Relaxed structures: RuV on amorphous ZrO2

The learned potential PET-MAD made the oxide and the electrode by melting and quenching. DFT then relaxed the atoms toward forces of 0.1 eV/Å.

A periodic stack of oxide and electrode (O84Ru45V44Zr42), relaxed in r2SCAN:
215
Lattice="10.5 0 0 0 10.5 0 0 0 26.3382" pbc="T T T"
O 8.438 1.019 0.061
O 6.476 5.366 0.078
Zr 4.029 9.418 0.08
Zr 3.13 2.472 0.29
Zr 0.867 6.339 0.547
Zr 9.177 9.542 0.925
Zr 9.919 2.481 0.953
O 7.827 7.737 1.041
O 3.217 0.459 1.146
Zr 6.602 1.263 1.214
O 0.424 4.453 1.164
O 5.016 2.823 1.415
O 0.042 0.525 1.521
O 0.059 8.002 1.479
O 7.764 2.998 1.609
O 4.928 8.477 1.707
Zr 6.571 4.614 2.05
O 4.711 5.802 1.961
O 7.499 10.05 1.983
O 2.389 2.659 2.243
O 1.982 6.223 2.345
O 2.439 8.875 2.612
Zr 1.788 0.314 2.671
Zr 6.86 8.146 2.703
O 10.203 2.773 3.024
O 7.43 6.111 3.085
Zr 3.75 7.33 3.084
O 5.766 1.07 3.177
Zr 1.194 4.314 3.171
Zr 4.24 2.582 3.448
Zr 0.759 7.81 3.526
O 10.337 5.92 3.665
O 5.815 3.961 3.83
O 8.514 8.319 3.931
O 0.4 9.818 3.905
O 3.079 4.265 4.149
O 2.914 1.039 4.218
O 8.476 0.774 4.347
O 5.381 7.784 4.255
O 2.396 7.318 4.709
Zr 8.739 6.39 4.788
Zr 9.48 2.638 4.961
O 8.372 4.385 4.99
Zr 6.54 0.781 5.062
O 0.733 3.778 5.151
O 4.94 2.208 5.435
Zr 9.504 9.823 5.47
O 10.364 7.812 5.606
Zr 6.317 4.165 5.855
O 5.071 10.034 5.919
O 7.51 2.365 6.042
O 6.955 6.324 6.01
Zr 2.6 4.312 6.136
O 10.162 1.161 6.207
O 7.541 9.438 6.152
Zr 3.362 0.714 6.272
Zr 5.751 8.033 6.4
O 1.848 9.874 6.426
O 4.527 4.898 6.54
Zr 1.801 7.831 6.751
O 2.565 2.503 6.934
O 3.844 7.747 6.912
O 1.626 5.756 7.125
Ru 5.858 0.33 7.89
V 7.461 1.967 7.881
Ru 7.735 6.029 7.958
Ru 10.271 1.449 8.238
Ru 7.684 9.043 8.413
Ru 1.623 9.957 8.543
V 1.897 2.122 8.66
V 9.543 4.524 8.689
Ru 4.833 5.246 8.671
V 6.86 4.097 9.005
V 1.423 5.588 8.97
Ru 3.847 8.148 8.985
Ru 3.898 0.351 9.265
V 9.761 9.88 9.389
V 6.355 6.823 9.639
Ru 5.035 2.609 9.687
V 9.354 7.041 9.726
Ru 1.064 7.804 9.945
V 6.807 0.271 9.991
Ru 8.558 2.07 9.973
V 0.335 3.379 10.244
Ru 3.042 4.136 10.543
V 3.525 6.659 10.61
V 8.494 4.87 10.848
V 2.834 1.728 10.913
V 5.322 8.875 10.945
Ru 8.06 8.749 11.038
Ru 0.425 1.142 11.122
Ru 2.678 9.674 11.106
Ru 5.541 4.874 11.243
V 6.663 2.65 11.381
V 0.924 5.48 11.465
V 8.423 0.426 12.004
Ru 5.008 0.567 11.956
V 0.374 9.384 11.997
V 7.22 6.817 12.177
Ru 9.819 7.114 12.31
Ru 2.088 7.434 12.426
Ru 9.15 2.938 12.489
V 1.51 3.199 12.581
V 4.48 2.776 12.748
V 3.389 5.074 12.947
Ru 4.846 7.027 12.913
Ru 2.26 0.877 13.273
V 6.772 4.359 13.42
V 3.617 9.247 13.359
Ru 6.48 9.317 13.438
Ru 6.971 1.502 13.69
V 9.137 5.017 13.669
Ru 10.017 0.729 13.82
V 8.816 9.081 13.796
Ru 1.017 5.647 13.923
Ru 7.015 6.676 14.466
Ru 1.126 9.034 14.459
Ru 0.563 3.027 14.66
V 3.012 7.13 14.826
Ru 4.675 0.482 14.851
Ru 3.276 2.857 14.852
V 8.56 2.803 15.022
Ru 9.597 7.2 15.045
Ru 5.012 8.297 15.346
Ru 4.96 5.205 15.358
V 5.694 2.901 15.482
V 1.45 0.795 15.559
V 2.538 4.945 15.835
V 7.198 0.473 16.085
V 7.677 8.506 16.117
Ru 10.359 4.93 16.19
V 7.494 5.006 16.164
Ru 9.827 9.714 16.33
V 1.066 7.441 16.48
V 3.094 9.358 16.487
V 3.674 1.552 16.984
Ru 9.879 1.841 16.971
Ru 6.239 6.858 17.133
Ru 7.485 2.857 17.245
Ru 1.631 3.179 17.26
Ru 5.569 9.925 17.369
V 3.715 6.646 17.596
Ru 8.99 6.599 17.605
V 4.712 4.216 17.768
Ru 1.493 0.393 17.878
V 5.601 1.798 18.15
V 9.388 4.002 18.125
V 1.315 5.467 18.135
Ru 2.284 8.299 18.441
V 10.11 8.341 18.502
Ru 7.972 9.114 18.478
V 9.144 0.66 18.848
O 4.298 5.657 19.207
O 5.401 0.226 19.488
O 5.641 3.221 19.521
Zr 3.408 0.112 19.792
Zr 1.119 2.758 19.777
Zr 6.308 6.677 19.795
O 0.231 0.864 20.004
O 1.366 5.309 20.005
O 9.7 3.705 20.077
O 7.949 1.459 20.152
O 6.954 8.537 20.232
O 7.883 5.496 20.318
O 0.038 7.842 20.327
Zr 9.9 5.904 20.512
O 2.518 8.859 20.548
O 2.92 1.999 20.553
Zr 7.589 3.385 20.71
Zr 3.042 6.671 20.713
Zr 6.871 10.419 21.08
Zr 4.416 3.255 21.209
O 4.94 7.171 21.311
Zr 0.503 9.655 21.25
O 8.931 9.87 21.542
O 6.058 4.497 21.721
O 3.138 4.763 21.666
O 5.762 1.736 21.829
O 1.754 0.262 22.449
O 10.14 5.658 22.42
O 5.251 9.806 22.405
O 8.17 3.18 22.745
O 2.86 7.063 22.842
O 0.204 8.56 23.077
O 4.299 3.166 23.303
Zr 5.099 7.936 23.272
O 7.29 0.31 23.47
O 7.22 7.969 23.529
Zr 8.782 9.328 23.49
O 1.234 3.511 23.703
Zr 6.282 4.296 23.691
Zr 2.779 4.769 23.688
Zr 5.177 1.053 23.762
O 9.889 0.663 23.963
O 7.867 5.434 24.129
O 4.849 5.739 24.076
Zr 9.979 4.909 24.235
Zr 1.395 1.075 24.257
Zr 1.849 8.142 24.26
O 3.757 9.082 24.335
Zr 8.356 1.897 24.351
O 6.38 2.496 24.747
O 1.291 6.039 24.743
O 3.419 1.355 24.869
O 1.51 9.832 25.298
O 9.368 3.306 25.399
O 8.94 8.805 25.429
Zr 7.63 7.017 25.484
O 5.538 7.736 25.508
O 3.343 4.413 25.818
O 9.572 6.205 25.817
O 5.566 0.233 26.036
O 1.197 2.155 26.133
O 2.815 7.421 26.235
Zr 4.532 6.089 26.275

A periodic stack of oxide and electrode (O84Ru45V44Zr42), relaxed in r2SCAN:
215
Lattice="10.5 0 0 0 10.5 0 0 0 26.4572" pbc="T T T"
O 8.088 7.047 0.029
O 5.43 6.755 0.085
O 2.491 8.573 0.132
Zr 3.67 10.216 0.13
Zr 6.819 5.36 0.444
O 5.58 9.594 0.379
Zr 6.859 0.849 0.465
Zr 1.774 3.207 0.533
O 2.677 1.304 0.846
Zr 9.211 3.132 0.82
Zr 9.193 8.746 1.114
O 0.303 4.575 1.242
O 3.106 6.424 1.438
O 0.195 7.119 1.368
O 0.099 2.003 1.735
O 7.504 2.58 1.775
O 8.397 4.923 1.878
O 8.343 0.051 2.098
O 5.505 1.048 2.091
Zr 2.04 8.157 2.192
O 0.349 9.461 2.22
O 3.466 9.687 2.192
O 3.002 3.437 2.329
O 5.771 4.903 2.289
O 8.473 7.495 2.645
Zr 3.55 1.442 2.727
Zr 10.041 5.93 2.947
Zr 3.843 5.225 2.968
Zr 10.272 0.653 3.181
Zr 7.358 4.015 3.482
O 1.573 6.336 3.538
O 1.777 0.974 3.62
O 6.247 9.258 3.561
Zr 6.974 0.733 3.706
O 4.456 6.926 3.977
O 8.698 1.959 4.061
O 6.067 2.646 4.172
O 9.271 4.482 4.326
O 2.323 8.769 4.29
Zr 7.623 7.99 4.427
O 4.131 0.586 4.527
Zr 4.498 8.911 4.54
O 8.569 9.778 4.649
O 9.887 7.098 4.716
O 3.937 4.295 4.896
O 7.133 5.808 4.864
O 0.111 0.597 5.345
O 0.995 3.238 5.282
Zr 1.45 7.237 5.463
Zr 2.172 0.255 5.594
O 6.404 0.693 5.738
Zr 9.747 2.576 5.73
O 5.908 7.991 5.833
Zr 5.066 2.173 5.993
Zr 5.154 5.925 5.957
O 3.019 6.249 6.129
Zr 8.996 5.766 6.199
O 3.007 2.015 6.353
Zr 2.313 4.204 6.397
O 3.67 9.395 6.423
O 0.567 5.564 6.454
O 8.361 7.842 6.524
O 5.852 3.996 6.603
O 0.932 8.989 6.594
Zr 9.447 9.707 6.552
O 8.641 3.86 6.82
O 8.799 1.107 7.05
Ru 6.934 0.255 7.713
V 6.873 8.508 7.705
V 4.368 8.898 8.077
Ru 2.258 1.59 8.267
V 5.591 4.052 8.412
V 1.42 9.146 8.483
Ru 0.787 5.498 8.575
Ru 5.129 6.415 8.625
V 8.714 3.939 8.702
Ru 8.561 6.649 8.755
V 9.187 1.245 8.923
Ru 4.671 1.829 9.147
Ru 3.321 4.212 9.101
Ru 2.795 7.299 9.167
V 0.933 3.187 9.322
Ru 8.624 9.491 9.644
Ru 7.167 2.306 9.745
Ru 3.267 10.103 9.79
Ru 0.138 7.811 9.854
V 6.148 10.24 9.931
Ru 0.568 0.427 10.111
Ru 6.519 7.818 10.084
Ru 7.084 5.04 10.207
V 9.8 5.161 10.421
Ru 2.646 2.097 10.925
Ru 1.884 5.452 11.013
Ru 9.599 2.75 11.119
V 4.31 6.04 11.08
Ru 4.922 3.625 11.195
V 8.399 7.219 11.25
V 1.997 7.916 11.447
Ru 4.6 8.491 11.528
Ru 5.375 1.051 11.624
V 8.4 0.745 11.701
V 10.054 9.274 11.886
V 7.152 3.049 12.047
V 2.673 10.237 12.168
V 1.069 3.675 12.293
V 7.053 9.37 12.412
V 0.023 6.476 12.456
V 6.286 5.836 12.565
Ru 0.737 0.891 12.716
Ru 8.64 4.849 12.678
V 3.521 2.08 13.202
Ru 3.701 4.582 13.247
V 3.515 7.84 13.511
Ru 8.72 7.581 13.572
Ru 4.762 10.144 13.669
Ru 9.422 2.402 13.798
Ru 6.849 1.364 13.927
Ru 1.749 6.012 13.942
Ru 0.862 8.658 13.897
Ru 6.097 7.861 14.07
Ru 8.979 10.156 14.099
V 5.764 3.66 14.199
Ru 1.679 2.972 14.543
V 10.087 4.771 14.744
V 2.458 10.28 14.781
Ru 7.277 5.713 14.968
V 4.587 5.995 14.998
Ru 0.44 0.858 15.405
V 7.946 3.354 15.359
V 6.56 9.958 15.422
V 4.319 1.095 15.706
V 10.326 6.909 15.738
Ru 4.005 3.51 15.838
V 2.358 7.736 15.779
V 4.449 8.742 15.888
Ru 8.176 8.157 16.115
V 1.982 4.985 16.162
Ru 8.525 0.823 16.426
Ru 10.185 3.014 16.64
V 10.459 9.224 16.557
V 6.301 2.003 16.733
V 2.065 2.104 17.02
V 6.029 4.426 17.036
V 6.179 7.119 16.968
Ru 8.525 5.289 17.157
Ru 2.387 10.144 17.218
Ru 3.886 6.172 17.396
V 0.275 4.982 17.806
Ru 1.267 7.48 17.771
V 7.709 9.64 17.878
Ru 5.318 10.013 17.881
V 10.437 0.703 18.08
V 8.273 3.237 18.184
Ru 4.546 2.093 18.305
V 3.526 4.063 18.419
V 3.696 8.345 18.419
Zr 9.335 7.245 19.147
O 7.96 8.697 19.52
O 0.445 5.047 19.619
O 0.05 0.289 19.805
O 8.411 3.135 20.13
O 2.958 4.273 20.136
O 0.665 7.833 20.085
O 3.178 8.218 20.135
O 5.108 1.496 20.253
Zr 2.12 6.275 20.333
Zr 1.664 9.785 20.352
Zr 6.152 9.149 20.462
O 8.883 6.131 20.849
Zr 6.813 2.296 21.175
Zr 9.873 4.282 21.21
O 7.239 0.128 21.342
Zr 3.835 2.793 21.27
O 2.441 1.172 21.4
O 6.418 7.356 21.502
O 5.62 3.776 21.599
O 3.426 6.206 21.932
O 0.962 5.454 21.967
O 4.693 9.202 22.076
O 1.272 9.678 22.361
O 0.109 2.811 22.628
Zr 8.232 6.644 22.699
O 9.026 8.565 22.772
O 5.021 1.749 22.925
O 8.653 4.59 22.882
Zr 4.885 7.231 22.882
O 7.903 1.986 22.974
Zr 8.263 10.453 23.11
Zr 1.402 1.173 23.151
O 2.958 3.355 23.163
Zr 2.226 5.312 23.494
Zr 4.689 10.454 23.623
O 10.134 0.344 23.875
Zr 0.394 8.479 23.876
O 9.983 6.569 24.006
O 6.68 6.899 23.995
O 2.124 7.429 24.006
O 6.635 9.843 24.06
Zr 9.186 3.046 24.211
O 4.157 5.671 24.289
O 2.826 0.358 24.468
Zr 4.738 3.161 24.619
O 4.523 8.442 24.694
O 0.359 2.828 25.508
O 5.167 1.263 25.558
O 6.216 4.053 25.559
O 1.659 5.511 25.56
Zr 6.566 8.295 25.603
O 8.868 4.587 25.722
O 8.268 1.955 25.794
O 10.331 8.405 25.778
O 3.381 3.53 25.915
Zr 3.401 6.857 25.866
Zr 10.231 6.15 26.011
O 7.997 9.692 26.202

A periodic stack of oxide and electrode (O84Ru45V44Zr42), relaxed in r2SCAN:
215
Lattice="10.5 0 0 0 10.5 0 0 0 25.9545" pbc="T T T"
O 2.785 2.218 0.051
Zr 3.742 4.186 0.122
O 5.488 5.394 0.103
Zr 7.31 2.207 0.308
O 9.281 3.31 0.27
O 1.524 8.276 0.551
O 9.555 9.109 0.59
O 0.675 0.836 0.714
O 5.951 0.17 0.931
O 2.686 5.773 0.955
O 7.844 5.904 1.131
O 8.293 0.693 1.307
O 3.295 10.31 1.295
O 0.047 5.862 1.619
Zr 5.85 6.785 1.564
O 1.159 3.384 1.69
O 7.266 8.328 1.849
O 4.469 8.199 1.973
O 7.266 3.224 2.144
Zr 2.331 1.557 2.155
Zr 9.534 3.891 2.246
O 3.875 3.947 2.276
Zr 2.364 8.642 2.337
Zr 9.842 10.463 2.279
Zr 8.962 7.136 2.403
O 4.338 1.517 2.64
Zr 5.208 10.09 2.781
Zr 2.114 5.053 2.863
O 1.383 10.426 2.986
O 9.938 2.003 3.083
O 10.484 8.424 3.086
Zr 5.568 2.988 3.218
O 8.629 5.312 3.375
O 5.875 6.021 3.364
O 2.331 6.963 3.542
O 6.388 1.072 3.909
O 0.379 4.33 4.027
O 3.582 9.734 4.015
O 8.884 10.159 4.117
O 2.228 2.056 4.262
O 6.162 8.982 4.372
O 8.546 7.431 4.586
Zr 0.215 2.332 4.95
O 2.894 4.877 4.894
Zr 6.381 7.059 5.017
O 5.409 3.506 5.107
Zr 9.381 5.366 5.25
Zr 10.188 8.786 5.176
Zr 7.272 10.389 5.285
Zr 2.542 0.2 5.392
O 0.466 0.406 5.52
O 8.929 3.254 5.526
O 0.371 6.682 5.603
Zr 2.513 6.708 5.817
O 4.54 7.149 5.939
O 1.767 8.747 5.869
O 7.374 5.408 5.956
Zr 3.474 3.501 6.238
O 3.894 1.382 6.395
Zr 7.083 3.331 6.513
O 1.454 2.964 6.6
O 8.766 9.497 6.625
O 6.887 1.308 6.747
O 5.166 3.469 7.592
V 7.594 6.033 7.832
Ru 0.042 6.167 7.795
V 5.042 7.219 7.776
Ru 7.408 8.292 7.775
V 4.99 1.493 8.016
Ru 1.201 8.756 7.96
V 9.52 9.839 8.333
V 0.855 2.919 8.354
Ru 2.822 5.529 8.598
Ru 8.795 3.829 8.785
V 5.755 4.829 8.843
Ru 7.316 1.287 8.851
V 3.195 9.212 8.886
Ru 5.508 9.345 9.092
Ru 1.084 0.656 9.269
V 9.468 7.323 9.394
Ru 3.592 1.187 9.54
V 9.467 1.599 9.703
V 0.441 5.006 9.733
V 1.725 7.335 9.939
V 6.813 7.183 10.043
V 4.257 6.914 10.12
Ru 7.981 9.634 10.16
Ru 2.019 3.108 10.379
V 4.365 3.61 10.449
V 7.091 3.296 10.451
Ru 0.16 9.135 10.619
Ru 8.283 5.494 10.84
V 5.758 0.731 10.879
Ru 3.294 9.458 11.253
Ru 9.985 3.286 11.398
Ru 2.578 5.524 11.437
V 0.745 1.009 11.722
Ru 5.602 5.287 11.693
V 5.726 8.596 11.673
Ru 8.003 1.408 11.78
Ru 0.089 6.317 11.778
V 3.458 1.642 12.009
Ru 8.521 8.003 12.044
V 5.699 2.59 12.633
V 1.589 8.362 12.57
V 4.023 7.084 12.857
Ru 7.726 3.85 13.02
V 3.767 4.242 13.168
V 7.173 6.525 13.232
V 7.43 9.87 13.233
Ru 10.007 9.907 13.154
Ru 1.644 2.984 13.261
V 10.029 4.617 13.378
V 4.776 10.243 13.406
Ru 2.259 0.12 13.601
Ru 9.633 2.09 13.811
Ru 1.72 5.746 13.971
V 10.096 7.307 13.961
Ru 6.933 1.371 14.413
Ru 5.585 8.154 14.43
Ru 4.07 1.919 14.569
V 2.613 8.012 14.804
Ru 5.986 4.093 14.95
Ru 4.143 5.912 15.101
Ru 8.313 8.502 15.074
Ru 8.446 5.568 15.169
V 1.369 1.702 15.39
Ru 0.735 9.277 15.389
V 9.483 0.451 15.505
V 8.452 3.139 15.655
V 3.042 3.775 15.651
V 0.429 4.094 15.788
V 3.144 10.293 15.985
Ru 5.429 10.293 15.982
V 6.352 6.538 16.072
Ru 0.194 6.77 16.202
V 5.786 2.438 16.529
V 2.283 5.919 16.78
Ru 4.108 7.979 16.814
Ru 7.601 0.547 16.987
Ru 10.205 2.081 17.347
Ru 3.57 1.792 17.387
V 7.173 4.568 17.429
V 8.585 6.858 17.424
Ru 9.471 9.108 17.444
Ru 6.765 8.505 17.523
Ru 1.299 0.14 17.581
Ru 4.684 4.873 17.636
V 1.918 8.276 17.628
V 1.837 3.157 17.912
Ru 9.415 4.746 17.929
V 7.896 2.287 18.261
O 1.694 6.678 18.775
V 5.974 6.7 18.766
O 4.324 1.061 19.19
O 2.166 9.501 19.181
Zr 4.346 9.514 19.344
O 9.84 8.544 19.486
O 2.072 3.879 19.596
Zr 3.244 5.789 19.72
O 7.005 2.522 19.895
Zr 4.96 2.807 19.89
O 9.735 4.757 20.012
O 4.623 7.374 20.073
Zr 0.102 6.639 20.245
O 7.003 6.399 20.408
Zr 7.871 8.739 20.44
O 6.037 9.769 20.498
Zr 0.586 9.868 20.579
O 1.265 1.34 20.748
Zr 7.811 4.248 20.686
Zr 0.532 3.268 20.943
O 1.448 7.965 21.226
O 9.036 10.311 21.25
O 1.131 5.284 21.541
O 4.007 2.482 21.598
O 9.224 7.303 21.56
O 3.551 9.995 21.622
O 6.088 4.125 21.741
O 3.867 5.493 21.674
O 9.128 2.873 21.776
Zr 5.681 6.529 22.028
O 7.034 8.438 22.343
Zr 2.529 1.114 22.513
O 6.713 1.184 22.494
Zr 5.459 9.881 22.588
O 1.028 10.085 22.558
O 1.563 2.967 22.752
O 4.472 7.965 22.847
Zr 8.699 1.011 22.936
Zr 2.484 4.83 23.046
Zr 2.405 8.406 22.983
O 7.281 5.989 23.193
Zr 5.579 2.809 23.327
Zr 8.835 7.604 23.536
O 4.324 1.145 23.599
O 4.148 4.116 24.021
O 2.452 6.589 24.025
O 9.016 9.601 23.982
O 0.472 7.999 24.132
O 10.439 1.346 24.222
O 2.54 10.037 24.43
O 7.198 3.523 24.475
O 5.664 9.702 24.628
O 9.57 5.976 24.745
O 7.741 0.935 24.804
O 1.606 4.426 25.023
O 7.464 7.647 25.126
Zr 0.406 9.861 25.061
Zr 7.61 5.405 25.152
Zr 4.313 0.488 25.602
Zr 0.666 2.664 25.594
Zr 0.995 6.475 25.644
O 5.297 2.406 25.719
Zr 7.522 9.577 25.865

A periodic stack of oxide and electrode (O84Ru45V44Zr42), relaxed in r2SCAN:
215
Lattice="10.5 0 0 0 10.5 0 0 0 26.1012" pbc="T T T"
Zr 7.881 5.728 0.041
Zr 3.654 10.212 0.001
O 6.249 4.255 0.065
Zr 7.361 9.159 0.072
Zr 4.317 6.822 0.214
O 8.813 3.577 0.284
O 8.234 0.469 0.363
Zr 7.066 2.356 0.39
O 2.431 6.432 0.612
O 0.068 1.837 1.145
O 8.469 7.729 1.143
O 0.575 4.399 1.293
O 3.825 8.665 1.324
O 2.856 0.918 1.492
O 0.228 9.644 1.474
O 5.532 1.672 1.567
O 3.269 4.199 1.905
O 0.436 7.059 1.91
O 6.292 9.37 1.924
O 8.106 5.178 2.05
O 5.361 6.614 2.061
O 7.839 2.268 2.399
Zr 9.459 3.503 2.357
Zr 1.855 5.543 2.468
Zr 1.09 0.753 2.611
Zr 4.03 2.556 2.623
Zr 9.537 8.257 2.837
Zr 6.922 0.485 3.012
Zr 4.694 8.322 3.149
Zr 6.666 5.658 3.344
O 8.698 10.066 3.373
O 5.491 3.994 3.621
O 2.846 7.159 3.6
O 0.206 4.631 3.743
O 2.436 1.948 3.827
O 10.327 2.058 3.766
O 8.004 7.197 3.965
O 5.263 1.458 4.107
O 0.651 9.893 4.196
O 5.991 9.503 4.405
O 8.013 4.359 4.549
O 0.072 7.291 4.543
O 3.425 9.5 4.52
O 2.726 4.547 4.645
O 5.433 6.886 4.78
O 7.721 1.366 4.992
Zr 1.195 3.218 5.031
Zr 1.792 8.292 4.999
Zr 6.499 2.993 5.127
Zr 9.543 0.503 5.241
Zr 9.5 5.674 5.262
Zr 4.702 0.151 5.631
Zr 3.958 5.579 5.787
Zr 7.053 8.096 5.756
O 8.654 9.321 6.034
O 0.628 1.578 6.154
O 5.595 4.417 6.323
O 0.157 4.495 6.36
O 8.051 6.422 6.421
O 2.565 7.004 6.385
O 5.294 1.894 6.607
O 5.919 9.664 6.931
V 6.417 0.965 7.938
V 5.064 3.443 7.922
V 8.967 9.521 7.921
V 0.514 1.151 7.961
V 1.698 6.532 8.027
Ru 7.687 4.041 8.323
Ru 8.079 7.056 8.314
Ru 0.459 3.913 8.446
Ru 0.589 8.858 8.445
Ru 3.178 4.67 8.452
V 6.368 8.767 8.582
Ru 8.784 1.457 8.683
Ru 2.335 0.167 9.142
Ru 5.209 6.8 9.187
V 2.689 2.54 9.593
Ru 4.671 0.999 9.664
V 6.62 2.746 9.928
V 9.98 7.186 9.853
V 7.24 5.652 9.996
Ru 2.694 6.92 10.029
V 9.322 3.831 10.072
Ru 7.082 10.372 10.132
Ru 0.626 1.954 10.434
V 4.559 4.7 10.442
V 4.446 9.046 10.376
V 9.629 10.134 10.377
V 1.194 4.889 10.579
V 1.379 9.007 10.81
Ru 7.527 7.901 10.993
Ru 8.498 1.816 11.343
Ru 4.394 2.717 11.655
Ru 9.322 5.703 11.772
V 5.404 6.748 11.768
V 2.614 0.595 11.927
Ru 7.012 4.237 11.854
Ru 5.184 0.161 12.162
Ru 1.168 7.071 12.216
V 9.507 8.379 12.309
Ru 3.296 5.396 12.382
Ru 3.49 8.259 12.382
V 7.805 10.191 12.528
Ru 0.068 0.471 12.552
V 2.069 2.923 12.613
Ru 10.212 3.208 12.605
V 6.612 1.999 12.788
V 0.802 5.104 13.514
V 7.418 6.394 13.462
Ru 6.037 8.505 13.453
V 5.368 4.328 13.591
V 1.159 9.226 13.701
V 4.264 1.9 14.023
Ru 8.715 1.641 14.133
V 3.724 9.877 14.141
Ru 8.539 4.371 14.193
Ru 9.89 6.91 14.3
V 4.574 6.545 14.429
Ru 8.696 9.312 14.635
Ru 2.059 1.376 14.69
Ru 2.722 4.316 14.831
Ru 2.296 7.364 14.899
V 6.404 10.483 14.914
Ru 6.437 2.466 15.203
V 10.394 0.391 15.271
V 0.44 3.417 15.287
Ru 6.482 5.036 15.819
V 6.725 7.678 15.758
Ru 4.509 8.675 16.084
V 4.402 3.571 16.23
V 8.976 5.876 16.182
V 0.038 8.265 16.202
Ru 4.514 0.92 16.371
V 2.17 9.867 16.389
Ru 8.635 3.189 16.459
V 1.158 5.779 16.515
Ru 3.899 6.07 16.697
Ru 8.211 0.646 16.82
Ru 0.698 1.744 17.148
Ru 8.217 8.558 17.434
Ru 2.044 7.806 17.629
V 6.164 10.156 17.676
V 6.715 2.883 17.808
Ru 2.512 3.949 17.812
Ru 10.336 4.338 17.78
V 10.383 10.243 17.832
V 3.032 1.779 17.909
V 7.106 6.105 17.976
Ru 5.469 7.647 18.195
Ru 5.256 4.561 18.326
V 9.678 6.966 18.36
O 6.15 0.191 19.492
O 7.336 2.605 19.62
O 8.118 6.049 19.606
O 3.245 1.277 19.699
O 0.116 10.495 19.71
Zr 8.159 0.681 19.845
O 0.01 3.877 19.816
O 2.36 7.337 19.804
Zr 0.792 2.031 20.066
O 5.297 8.364 20.136
Zr 1.072 5.54 20.185
O 10.287 7.165 20.199
O 5.122 4.542 20.387
Zr 4.254 6.544 20.422
Zr 7.381 7.762 20.525
Zr 0.955 8.808 20.462
Zr 7.182 4.362 20.564
Zr 4.472 10.285 20.709
Zr 3.72 3.106 20.794
O 8.452 9.411 20.913
O 9.486 1.757 21.098
O 2.829 5.094 21.123
O 2.667 9.559 21.342
O 6.087 6.551 21.732
O 1.951 2.433 21.79
O 8.788 4.425 21.783
O 4.607 1.435 21.931
O 7.425 0.694 22.324
O 6.622 3.386 22.32
O 0.726 5.67 22.285
O 3.614 7.268 22.459
O 8.448 7.431 22.503
O 0.463 9.044 22.491
O 5.177 9.399 22.499
Zr 8.557 2.468 22.834
O 3.951 3.878 22.849
Zr 8.887 9.544 22.986
Zr 2.594 5.543 23.218
Zr 9.355 5.723 23.183
Zr 2.455 8.871 23.388
Zr 5.648 7.603 23.531
Zr 5.775 0.622 23.608
Zr 2.813 2.248 23.722
O 9.523 0.78 23.899
O 9.803 3.662 23.937
O 3.346 0.206 24.016
O 7.093 9.223 24.05
Zr 5.728 4.014 24.055
O 7.45 5.332 24.136
O 1.659 7.132 24.278
O 4.564 5.815 24.45
O 7.136 2.21 24.453
O 2.033 4.089 24.572
O 4.636 2.296 24.676
O 4.084 8.332 24.858
O 1.265 1.682 24.995
O 9.513 8.916 25.101
O 9.781 6.083 25.294
O 1.621 9.444 25.404
Zr 0.378 3.449 25.619
O 6.41 7.267 25.63
O 5.595 10.447 25.606
Zr 10.345 0.251 25.735
Zr 0.592 7.617 26.023
